Relaxed structures from a DFT study of SiF4 adsorbed on fluorinated monoclinic ZrO2(-111), with 18.0 F per nm²

They can include metastable forms and reference structures, such as a clean host or a free molecule. Learned potentials proposed many of the starting structures, and made any amorphous part.

A slab (F52O48SiZr36), relaxed in r2SCAN+rVV10 with the first 48 atoms held:
137
Lattice="11.9703 0 0 -4.9808 11.1149 0 0 0 28" pbc="T T F"
F 9.416 1.998 5.005
F 3.769 5.708 5.004
F -1.879 9.416 5
F 6.556 1.361 5.582
F 0.907 5.067 5.582
F 7.224 8.771 5.582
F 2.499 2.95 5.812
F 8.819 6.657 5.812
F 3.168 10.36 5.813
F -0.054 2.424 5.918
F 6.268 6.127 5.92
F 0.618 9.832 5.919
F 1.662 0.015 6.116
F 7.983 3.722 6.116
F 2.332 7.427 6.116
F 10.669 0.321 6.457
F 5.018 4.027 6.457
F -0.633 7.733 6.457
Zr 9.733 2.516 6.792
Zr 4.082 6.221 6.792
Zr -1.568 9.925 6.79
O 4.276 0.652 6.855
O -1.375 4.358 6.854
O 4.945 8.062 6.856
Zr 6.382 0.217 7.083
Zr 0.731 3.923 7.081
Zr 7.05 7.628 7.082
Zr 3.832 2.529 7.253
Zr -1.818 6.235 7.253
Zr 4.502 9.94 7.253
F 8.421 0.907 7.529
F 2.77 4.612 7.528
F -2.88 8.319 7.529
Zr 0.495 0.382 7.725
Zr 6.815 4.087 7.724
Zr 1.165 7.793 7.724
F 1.828 2.098 7.913
F 8.149 5.802 7.914
F 2.499 9.507 7.915
O 5.924 2.207 7.965
O 0.273 5.912 7.965
O 6.593 9.617 7.966
O -0.662 2.122 8.224
O 5.658 5.827 8.225
O 0.008 9.533 8.225
O 8.57 3.279 8.473
O 2.92 6.984 8.473
O -2.73 10.69 8.473
O 3.853 2.963 9.197
O -1.798 6.673 9.196
O 4.522 10.374 9.208
O 6.663 0.244 9.524
O 1.004 3.945 9.508
O 7.322 7.656 9.514
O 0.223 0.289 9.841
O 6.545 3.99 9.84
O 0.894 7.7 9.839
Zr 5.557 2.02 10.128
Zr -0.093 5.724 10.123
Zr 6.224 9.432 10.138
O 4.252 0.463 10.307
Zr -0.284 2.363 10.335
O -1.402 4.167 10.301
Zr 6.035 6.068 10.334
O 4.921 7.872 10.32
Zr 0.389 9.774 10.338
Zr 8.609 3.543 10.54
Zr 2.955 7.241 10.543
Zr -2.693 10.951 10.544
O 9.721 1.736 10.567
O 4.069 5.44 10.556
O -1.577 9.148 10.565
Zr 2.769 3.884 10.745
Zr -2.878 7.588 10.745
Zr 8.428 0.174 10.769
O 1.78 1.91 11.03
O 8.095 5.615 11.027
O 2.455 9.312 11.037
O 7.324 1.956 11.386
O 1.666 5.661 11.361
O -3.976 9.37 11.369
O 4.477 2.94 11.679
O -1.174 6.633 11.677
O 5.144 10.342 11.716
O -0.245 2.646 12.398
O 6.055 6.309 12.404
O 0.425 10.043 12.398
O 2.662 0.087 12.66
O 8.982 3.8 12.653
O 3.322 7.462 12.657
F 0.176 0.122 12.942
O 2.403 3.701 12.898
O -3.248 7.391 12.889
O 3.067 11.093 12.925
F 6.501 3.803 12.971
F 0.843 7.509 12.963
Zr 1.512 1.827 13.138
Zr 7.826 5.529 13.141
Zr 2.178 9.22 13.14
F 5.541 1.29 13.349
F 6.24 8.662 13.344
F -0.097 4.988 13.358
Zr 4.49 3.368 13.628
Zr -1.159 7.062 13.624
Zr 5.189 10.774 13.669
Zr 7.597 1.977 13.759
Zr 1.949 5.687 13.795
Zr -3.683 9.381 13.785
O 9.701 1.548 13.95
O 4.051 5.246 14.032
O -1.573 8.948 13.973
Zr -1.415 3.391 14.089
Zr 4.908 7.088 14.098
Zr -0.736 10.799 14.107
F 3.29 1.882 14.431
F -2.354 5.571 14.431
F 3.99 9.239 14.381
F 0.329 2.153 14.749
F 1.009 9.583 14.749
F 6.664 5.897 14.76
F 8.401 3.432 14.968
F 2.745 7.166 14.98
F 6.658 10.293 15.009
F -2.837 10.838 14.988
F 5.819 2.964 15.069
F 0.188 6.65 15.064
F 7.358 0.845 15.277
F 1.77 4.523 15.284
F 8.178 8.192 15.269
F 4.599 0.214 15.886
F -1.093 3.873 15.887
F 5.242 7.651 15.88
F 4.615 11.06 16.229
F 2.708 9.553 16.992
Si 3.746 10.603 17.475
F 8.044 0.737 18.092
F 4.72 9.968 18.507

A slab (F52O48SiZr36), relaxed in r2SCAN+rVV10 with the first 48 atoms held:
137
Lattice="11.9703 0 0 -4.9808 11.1149 0 0 0 28" pbc="T T F"
F 9.416 1.998 5.005
F 3.769 5.708 5.004
F -1.879 9.416 5
F 6.556 1.361 5.582
F 0.907 5.067 5.582
F 7.224 8.771 5.582
F 2.499 2.95 5.812
F 8.819 6.657 5.812
F 3.168 10.36 5.813
F -0.054 2.424 5.918
F 6.268 6.127 5.92
F 0.618 9.832 5.919
F 1.662 0.015 6.116
F 7.983 3.722 6.116
F 2.332 7.427 6.116
F 10.669 0.321 6.457
F 5.018 4.027 6.457
F -0.633 7.733 6.457
Zr 9.733 2.516 6.792
Zr 4.082 6.221 6.792
Zr -1.568 9.925 6.79
O 4.276 0.652 6.855
O -1.375 4.358 6.854
O 4.945 8.062 6.856
Zr 6.382 0.217 7.083
Zr 0.731 3.923 7.081
Zr 7.05 7.628 7.082
Zr 3.832 2.529 7.253
Zr -1.818 6.235 7.253
Zr 4.502 9.94 7.253
F 8.421 0.907 7.529
F 2.77 4.612 7.528
F -2.88 8.319 7.529
Zr 0.495 0.382 7.725
Zr 6.815 4.087 7.724
Zr 1.165 7.793 7.724
F 1.828 2.098 7.913
F 8.149 5.802 7.914
F 2.499 9.507 7.915
O 5.924 2.207 7.965
O 0.273 5.912 7.965
O 6.593 9.617 7.966
O -0.662 2.122 8.224
O 5.658 5.827 8.225
O 0.008 9.533 8.225
O 8.57 3.279 8.473
O 2.92 6.984 8.473
O -2.73 10.69 8.473
O 3.852 2.967 9.196
O -1.798 6.669 9.207
O 4.522 10.373 9.198
O 6.654 0.24 9.508
O 1.002 3.951 9.514
O 7.332 7.654 9.525
O 0.225 0.285 9.84
O 6.544 3.995 9.839
O 0.892 7.699 9.841
Zr 5.558 2.019 10.123
Zr -0.096 5.728 10.137
Zr 6.226 9.43 10.129
O 4.249 0.462 10.302
Zr -0.285 2.363 10.334
O -1.399 4.168 10.32
Zr 6.039 6.069 10.338
O 4.921 7.873 10.307
Zr 0.385 9.773 10.335
Zr 8.605 3.536 10.543
Zr 2.957 7.247 10.544
Zr -2.692 10.953 10.54
O 9.72 1.735 10.556
O 4.073 5.443 10.565
O -1.58 9.146 10.567
Zr 8.42 0.179 10.746
Zr 2.772 3.884 10.745
Zr -2.873 7.584 10.768
O 1.775 1.91 11.027
O 8.106 5.607 11.037
O 2.449 9.32 11.03
O 7.316 1.956 11.361
O 1.674 5.665 11.369
O -3.977 9.366 11.386
O 4.476 2.928 11.678
O -1.176 6.637 11.716
O 5.146 10.35 11.679
O -0.265 2.605 12.403
O 6.075 6.337 12.398
O 0.424 10.056 12.399
O 2.662 0.095 12.653
O 8.972 3.757 12.657
O 3.331 7.497 12.66
O 2.403 3.686 12.889
O -3.253 7.388 12.924
F 0.845 7.532 12.943
O 3.072 11.111 12.899
F 0.18 0.098 12.971
F 6.493 3.804 12.963
Zr 1.506 1.825 13.14
Zr 7.829 5.515 13.139
Zr 2.181 9.237 13.139
F -0.08 4.957 13.343
F 6.21 8.7 13.349
F 5.553 1.283 13.359
Zr 4.492 3.357 13.624
Zr 5.159 10.778 13.628
Zr -1.132 7.069 13.669
Zr 7.599 1.982 13.795
Zr 1.967 5.676 13.785
Zr -3.704 9.388 13.759
O 9.701 1.542 14.032
O 4.077 5.243 13.974
O -1.6 8.958 13.951
Zr -1.412 3.383 14.099
Zr 4.915 7.094 14.107
Zr -0.746 10.8 14.089
F 3.296 1.866 14.431
F -2.33 5.535 14.382
F 3.96 9.291 14.432
F 6.659 5.878 14.749
F 0.344 2.192 14.759
F 0.998 9.563 14.75
F 8.395 3.461 14.98
F 0.336 6.588 15.01
F 2.813 7.133 14.988
F -2.9 10.842 14.968
F 5.838 2.945 15.064
F 6.488 10.374 15.069
F 7.421 0.818 15.285
F 1.857 4.487 15.27
F 8.027 8.255 15.275
F 4.557 0.168 15.887
F -1.078 3.945 15.881
F 5.268 7.623 15.886
F -1.707 7.357 16.232
F 8.35 5.861 16.998
Si -2.583 6.913 17.477
F -3.265 8.168 18.082
F -1.617 6.284 18.519

A slab (F52O48SiZr36), relaxed in r2SCAN+rVV10 with the first 48 atoms held:
137
Lattice="11.9703 0 0 -4.9808 11.1149 0 0 0 28" pbc="T T F"
F 9.416 1.998 5.005
F 3.769 5.708 5.004
F -1.879 9.416 5
F 6.556 1.361 5.582
F 0.907 5.067 5.582
F 7.224 8.771 5.582
F 2.499 2.95 5.812
F 8.819 6.657 5.812
F 3.168 10.36 5.813
F -0.054 2.424 5.918
F 6.268 6.127 5.92
F 0.618 9.832 5.919
F 1.662 0.015 6.116
F 7.983 3.722 6.116
F 2.332 7.427 6.116
F 10.669 0.321 6.457
F 5.018 4.027 6.457
F -0.633 7.733 6.457
Zr 9.733 2.516 6.792
Zr 4.082 6.221 6.792
Zr -1.568 9.925 6.79
O 4.276 0.652 6.855
O -1.375 4.358 6.854
O 4.945 8.062 6.856
Zr 6.382 0.217 7.083
Zr 0.731 3.923 7.081
Zr 7.05 7.628 7.082
Zr 3.832 2.529 7.253
Zr -1.818 6.235 7.253
Zr 4.502 9.94 7.253
F 8.421 0.907 7.529
F 2.77 4.612 7.528
F -2.88 8.319 7.529
Zr 0.495 0.382 7.725
Zr 6.815 4.087 7.724
Zr 1.165 7.793 7.724
F 1.828 2.098 7.913
F 8.149 5.802 7.914
F 2.499 9.507 7.915
O 5.924 2.207 7.965
O 0.273 5.912 7.965
O 6.593 9.617 7.966
O -0.662 2.122 8.224
O 5.658 5.827 8.225
O 0.008 9.533 8.225
O 8.57 3.279 8.473
O 2.92 6.984 8.473
O -2.73 10.69 8.473
O 3.852 2.963 9.197
O -1.799 6.673 9.196
O 4.522 10.374 9.207
O 6.66 0.242 9.521
O 1.005 3.945 9.508
O 7.323 7.655 9.514
O 0.223 0.288 9.841
O 6.544 3.991 9.84
O 0.894 7.701 9.839
Zr 5.558 2.02 10.127
Zr -0.093 5.724 10.123
Zr 6.224 9.432 10.135
O 4.252 0.462 10.311
Zr -0.284 2.363 10.334
O -1.401 4.166 10.3
Zr 6.036 6.068 10.335
O 4.921 7.873 10.319
Zr 0.388 9.774 10.34
Zr 8.608 3.542 10.542
Zr 2.955 7.243 10.543
Zr -2.692 10.95 10.544
O 9.721 1.736 10.566
O 4.07 5.441 10.559
O -1.577 9.147 10.567
Zr 2.77 3.884 10.745
Zr -2.879 7.587 10.746
Zr 8.425 0.175 10.765
O 1.781 1.909 11.03
O 8.096 5.614 11.029
O 2.454 9.314 11.038
O 7.323 1.956 11.379
O 1.666 5.662 11.361
O -3.978 9.369 11.37
O 4.476 2.94 11.677
O -1.174 6.633 11.678
O 5.145 10.345 11.712
O -0.25 2.636 12.398
O 6.062 6.318 12.405
O 0.425 10.039 12.404
O 8.991 3.801 12.65
O 2.658 0.081 12.662
O 3.323 7.467 12.656
O 2.401 3.7 12.898
O -3.246 7.393 12.894
O 3.071 11.095 12.924
F 0.174 0.116 12.958
F 6.501 3.804 12.968
F 0.843 7.509 12.965
Zr 1.511 1.825 13.138
Zr 7.83 5.525 13.145
Zr 2.179 9.22 13.145
F 5.539 1.291 13.347
F -0.096 4.986 13.358
F 6.24 8.678 13.355
Zr 4.488 3.37 13.625
Zr -1.158 7.064 13.624
Zr 5.175 10.773 13.662
Zr 7.591 1.975 13.778
Zr 1.948 5.686 13.795
Zr -3.681 9.385 13.784
O 9.702 1.545 13.986
O 4.05 5.249 14.025
O -1.575 8.95 13.984
Zr -1.414 3.389 14.09
Zr 4.91 7.088 14.095
Zr -0.736 10.8 14.11
F 3.292 1.879 14.427
F -2.35 5.574 14.433
F 3.988 9.241 14.39
F 0.34 2.173 14.748
F 6.667 5.891 14.758
F 1.019 9.588 14.76
F 8.389 3.454 14.961
F 2.739 7.171 14.976
F 6.633 10.315 15.034
F -2.85 10.844 14.989
F 5.813 2.967 15.069
F 0.185 6.648 15.065
F 7.351 0.853 15.278
F 1.774 4.527 15.287
F 8.159 8.21 15.276
F 4.584 0.209 15.89
F -1.109 3.866 15.892
F 5.24 7.623 15.88
F 4.578 10.978 16.324
F -0.403 1.041 17.331
Si 5.524 11.051 17.594
F 6.193 9.674 17.84
F 9.613 0.325 18.807

A slab (F52O48SiZr36), relaxed in r2SCAN+rVV10 with the first 48 atoms held:
137
Lattice="11.9703 0 0 -4.9808 11.1149 0 0 0 28" pbc="T T F"
F 9.416 1.998 5.005
F 3.769 5.708 5.004
F -1.879 9.416 5
F 6.556 1.361 5.582
F 0.907 5.067 5.582
F 7.224 8.771 5.582
F 2.499 2.95 5.812
F 8.819 6.657 5.812
F 3.168 10.36 5.813
F -0.054 2.424 5.918
F 6.268 6.127 5.92
F 0.618 9.832 5.919
F 1.662 0.015 6.116
F 7.983 3.722 6.116
F 2.332 7.427 6.116
F 10.669 0.321 6.457
F 5.018 4.027 6.457
F -0.633 7.733 6.457
Zr 9.733 2.516 6.792
Zr 4.082 6.221 6.792
Zr -1.568 9.925 6.79
O 4.276 0.652 6.855
O -1.375 4.358 6.854
O 4.945 8.062 6.856
Zr 6.382 0.217 7.083
Zr 0.731 3.923 7.081
Zr 7.05 7.628 7.082
Zr 3.832 2.529 7.253
Zr -1.818 6.235 7.253
Zr 4.502 9.94 7.253
F 8.421 0.907 7.529
F 2.77 4.612 7.528
F -2.88 8.319 7.529
Zr 0.495 0.382 7.725
Zr 6.815 4.087 7.724
Zr 1.165 7.793 7.724
F 1.828 2.098 7.913
F 8.149 5.802 7.914
F 2.499 9.507 7.915
O 5.924 2.207 7.965
O 0.273 5.912 7.965
O 6.593 9.617 7.966
O -0.662 2.122 8.224
O 5.658 5.827 8.225
O 0.008 9.533 8.225
O 8.57 3.279 8.473
O 2.92 6.984 8.473
O -2.73 10.69 8.473
O 3.852 2.963 9.197
O -1.798 6.672 9.196
O 4.522 10.374 9.208
O 6.663 0.244 9.524
O 1.004 3.945 9.508
O 7.322 7.656 9.515
O 0.222 0.288 9.841
O 6.545 3.99 9.84
O 0.894 7.7 9.839
Zr 5.557 2.02 10.128
Zr -0.093 5.724 10.123
Zr 6.224 9.432 10.138
O 4.251 0.463 10.307
Zr -0.284 2.363 10.335
O -1.402 4.167 10.301
Zr 6.035 6.068 10.334
O 4.921 7.872 10.321
Zr 0.388 9.774 10.338
Zr 8.609 3.542 10.54
Zr 2.955 7.241 10.543
Zr -2.693 10.951 10.544
O 9.721 1.736 10.567
O 4.069 5.44 10.556
O -1.577 9.148 10.565
Zr 2.769 3.884 10.746
Zr -2.878 7.588 10.745
Zr 8.428 0.174 10.769
O 1.78 1.91 11.03
O 8.095 5.614 11.028
O 2.455 9.312 11.037
O 7.324 1.956 11.386
O 1.666 5.66 11.361
O -3.976 9.37 11.37
O 4.477 2.939 11.679
O -1.174 6.633 11.678
O 5.144 10.342 11.717
O -0.246 2.645 12.398
O 6.055 6.309 12.404
O 0.425 10.042 12.398
O 2.661 0.087 12.66
O 8.982 3.799 12.653
O 3.322 7.462 12.658
F 0.176 0.122 12.943
O 2.402 3.701 12.899
O -3.248 7.391 12.889
O 3.067 11.093 12.924
F 6.5 3.803 12.971
F 0.843 7.508 12.963
Zr 1.512 1.827 13.139
Zr 7.826 5.529 13.141
Zr 2.178 9.22 13.14
F 5.541 1.29 13.349
F 6.24 8.662 13.344
F -0.097 4.988 13.359
Zr 4.49 3.368 13.628
Zr -1.159 7.061 13.624
Zr 5.189 10.774 13.669
Zr 7.597 1.977 13.76
Zr 1.949 5.686 13.796
Zr -3.683 9.381 13.786
O 9.701 1.548 13.952
O 4.051 5.246 14.032
O -1.573 8.948 13.974
Zr -1.415 3.39 14.09
Zr 4.908 7.088 14.098
Zr -0.736 10.798 14.107
F 3.29 1.881 14.432
F -2.354 5.57 14.431
F 3.99 9.239 14.382
F 0.329 2.153 14.75
F 1.009 9.582 14.749
F 6.664 5.896 14.76
F 8.401 3.432 14.969
F 2.745 7.165 14.98
F 6.657 10.292 15.01
F -2.837 10.838 14.988
F 5.818 2.963 15.069
F 0.188 6.649 15.064
F 7.357 0.845 15.276
F 1.77 4.522 15.285
F 8.177 8.191 15.27
F 4.598 0.213 15.886
F -1.094 3.874 15.887
F 5.242 7.65 15.88
F 4.613 11.057 16.233
F 2.704 9.55 16.993
Si 3.74 10.602 17.477
F 8.035 0.736 18.091
F 4.71 9.968 18.513
